Relaxed structures from a DFT study of gaseous ZrHF2; name: difluorohydridozirconium

They can include metastable forms and fragments. An ion may have rearranged or come apart. Learned potentials proposed many of the starting structures.

The neutral form of ZrHF2 (2 F, 1 H and 1 Zr atoms, doublet), relaxed in ωB97X-D3(BJ):
4
pbc="F F F"
Zr 0.004 0.025 -0.026
H 0.415 -1.799 0.114
F -1.754 0.495 -0.609
F 1.336 1.28 0.521

The cation of ZrHF2 (2 F, 1 H and 1 Zr atoms, charge +1, singlet), relaxed in ωB97X-D3(BJ):
4
pbc="F F F"
Zr 0.18 0.025 -0.478
H 0.303 -1.596 0.272
F -1.606 0.435 -0.428
F 1.123 1.136 0.633

The anion of ZrHF2 (2 F, 1 H and 1 Zr atoms, charge -1, singlet), relaxed in ωB97X-D3(BJ):
4
pbc="F F F"
Zr -0.003 0.016 -0.001
H 0.416 -1.852 0.105
F -1.783 0.53 -0.632
F 1.37 1.306 0.528
